Relaxed surfaces of CoPd (P4/mmm)

Miller indices refer to the conventional cell with roughly a = 2.7 Å, c = 3.7 Å. A slab's termination, or an adsorbate's site, needn't be the most stable one. Unless it was free, the lattice is the bulk crystal's, which may come from another functional.

A (101) slab (7 Co and 7 Pd atoms, net moment 16.9 μB), relaxed in r2SCAN with the first 6 atoms held:
14
Lattice="2.64 0 0 0 4.5985 0 0 0 27.2496" pbc="T T F"
Co 0 1.567 11.463
Pd 1.32 3.866 11.463
Co 0 0.051 13.625
Pd 1.32 2.351 13.625
Pd 1.32 0.835 15.786
Co 0 3.134 15.786
Pd 1.32 2.342 7.101
Co 0 4.585 7.249
Pd 1.32 0.765 9.292
Co 0 3.039 9.287
Co 0 1.663 17.963
Pd 1.32 3.937 17.957
Co 0 0.116 20.001
Pd 1.32 2.36 20.149

A (100) slab (12 Co and 12 Pd atoms, net moment 28.9 μB), relaxed in r2SCAN:
24
Lattice="2.64 0 0 0 7.5303 0 0 0 30.1202" pbc="T T F"
Co 0 0 7.428
Pd 1.32 1.958 8.422
Pd 1.32 5.573 8.422
Co 0 0 9.735
Co 0 3.765 9.875
Pd 1.32 1.866 11.094
Pd 1.32 5.665 11.094
Co 0 0 12.437
Co 0 3.765 12.448
Pd 1.32 1.879 13.739
Pd 1.32 5.651 13.739
Co 0 3.765 15.048
Co 0 0 15.073
Pd 1.32 1.886 16.381
Pd 1.32 5.644 16.381
Co 0 0 17.673
Co 0 3.765 17.684
Pd 1.32 1.899 19.026
Pd 1.32 5.631 19.026
Co 0 0 20.245
Co 0 3.765 20.385
Pd 1.32 1.808 21.699
Pd 1.32 5.723 21.699
Co 0 3.765 22.693

A (211) slab (10 Co and 10 Pd atoms, net moment 24.1 μB), relaxed in r2SCAN:
20
Lattice="4.5985 0 0 -1.5671 5.0656 0 0 0 24.4191" pbc="T T F"
Pd -0.455 2.641 7.107
Co 0.042 0.028 7.334
Pd 2.332 0.819 7.999
Co 1.726 3.358 8.212
Co 0.051 1.402 9.366
Pd -0.556 3.944 9.411
Pd 2.316 2.12 10.427
Co 1.666 4.732 10.426
Pd 0.879 0.202 11.697
Co -0.037 2.677 11.667
Pd 2.204 3.457 12.722
Co 3.12 0.982 12.752
Pd 0.766 1.539 13.992
Co -0.15 3.992 13.993
Pd 2.071 4.78 15.009
Co 3.032 2.257 15.053
Co 1.357 0.301 16.208
Pd 0.751 2.84 16.42
Co 3.041 3.631 17.085
Pd 3.538 1.018 17.313

A (201) slab (18 Co and 18 Pd atoms, net moment 43.6 μB), relaxed in r2SCAN with the first 14 atoms held:
36
Lattice="2.64 0 0 0 15.9593 0 0 0 25.4911" pbc="T T F"
Pd 1.32 4.019 10.877
Pd 1.32 11.999 10.877
Co 0 1.806 11.5
Co 0 9.786 11.5
Pd 1.32 7.573 12.123
Pd 1.32 15.552 12.123
Co 0 5.359 12.746
Co 0 13.339 12.746
Pd 1.32 3.146 13.368
Pd 1.32 11.126 13.368
Co 0 0.933 13.991
Co 0 8.912 13.991
Pd 1.32 6.699 14.614
Pd 1.32 14.679 14.614
Pd 1.32 1.38 7.17
Co 0 15.157 7.872
Co 0 6.979 8.028
Pd 1.32 4.819 8.322
Pd 1.32 12.941 8.321
Co 0 2.64 9.057
Co 0 10.734 9.092
Pd 1.32 8.564 9.529
Pd 1.32 0.46 9.652
Co 0 6.217 10.218
Co 0 14.171 10.253
Co 0 12.507 15.238
Co 0 4.502 15.273
Pd 1.32 10.259 15.839
Pd 1.32 2.155 15.962
Co 0 8.078 16.434
Co 0 15.943 16.399
Pd 1.32 5.9 17.169
Pd 1.32 13.737 17.171
Co 0 3.739 17.463
Co 0 11.521 17.619
Pd 1.32 9.339 18.321
